Computed properties of Cu2CrSe4 (Ama2)

This crystal was derived from Cu2CrSe4 (I-42m; itself a constructed crystal) by rearranging the Cr and Cu atoms into a pattern of space group Ama2.

The geometry is from rev-vdW-DF2 (VASP, 500 eV cutoff) under symmetry constraints. Single-point runs followed with mBEEF (VASP) and the hybrid HSE12 (VASP).

Computing times, on virtual CPUs of a shared Intel Xeon server
Method | k-points | One run
rev-vdW-DF2 (VASP) | 5×5×4 | not given
r2SCAN+rVV10 (VASP) | 5×5×4 | not given
mBEEF (VASP) | 5×5×4 | not given
HSE12 (VASP) | 3×3×3 | not given
HSE06 (VASP) | 3×3×3 | not given
PBEsol+DMFT (w2dynamics) | 6×6×6 | 24 min on 16 CPUs
One run is the wall time to compute the 14-atom cell from scratch, at fixed geometry with those k-points, plus any analysis of its bands, orbitals and charges, which differs between methods. DMFT's k-points and times are for primitive cells, which can have fewer atoms, and one run covers its bands and all the iterations of its loop.

mBEEF is a meta-GGA that was fitted to molecules, solids and adsorption together. HSE12 is a refit of the screened hybrid HSE06, with more exact exchange. The density of states is a broadened average over interpolated bands, and can be 20% or more from the value at the Fermi level itself. The spins were started parallel, and another order may lie lower.

The crystal is orthorhombic (Ama2). Its primitive cell in POSCAR format:
Cu2CrSe4
1.0
-5.3116 0 3.7942
-5.3116 0 -3.7942
0 -7.4053 0
Cu Cr Se
4 2 8
Direct
0.0035 0.9864 0
0.4864 0.5035 0.5
0.2401 0.7401 0.25
0.2401 0.7401 0.75
0.7652 0.2652 0.75
0.7652 0.2652 0.25
0.6141 0.1444 0
0.0944 0.6084 0.5
0.6396 0.6295 0.7642
0.1295 0.1396 0.2642
0.1084 0.5944 0
0.6444 0.1141 0.5
0.1295 0.1396 0.7358
0.6396 0.6295 0.2358

In rev-vdW-DF2 another ordering, of space group Fmm2, lies 140 meV/atom lower.

Formation energy (eV/atom): rev-vdW-DF2 gives −0.114
Spin moment per atom (μB): rev-vdW-DF2 gives 0.14, mBEEF gives 0.14, HSE12 gives 0.05
Volume per atom (Å³): rev-vdW-DF2 gives 21.32
Density of states within 0.4 eV of E_F (states/eV per atom): rev-vdW-DF2 gives 0.61, mBEEF gives 0.55

It has no band gap in rev-vdW-DF2, and the states at the Fermi level are mainly Se p, Cr d and Cu d. Dynamical mean-field theory (PBEsol+DMFT in w2dynamics; U = 4.5 eV and J = 0.7 eV on Cr d; U = 9.4 eV and J = 0.98 eV on Cu d; a static U of 3 eV on Se p) describes the paramagnet at 600 K. Such results depend on U and J, and some true Mott insulators stay metals. The paramagnet is a metal whose quasiparticles are damped, so its mass enhancement is rough. It has a mass enhancement of 2.3 and unscreened d moments of up to 1.1 μB.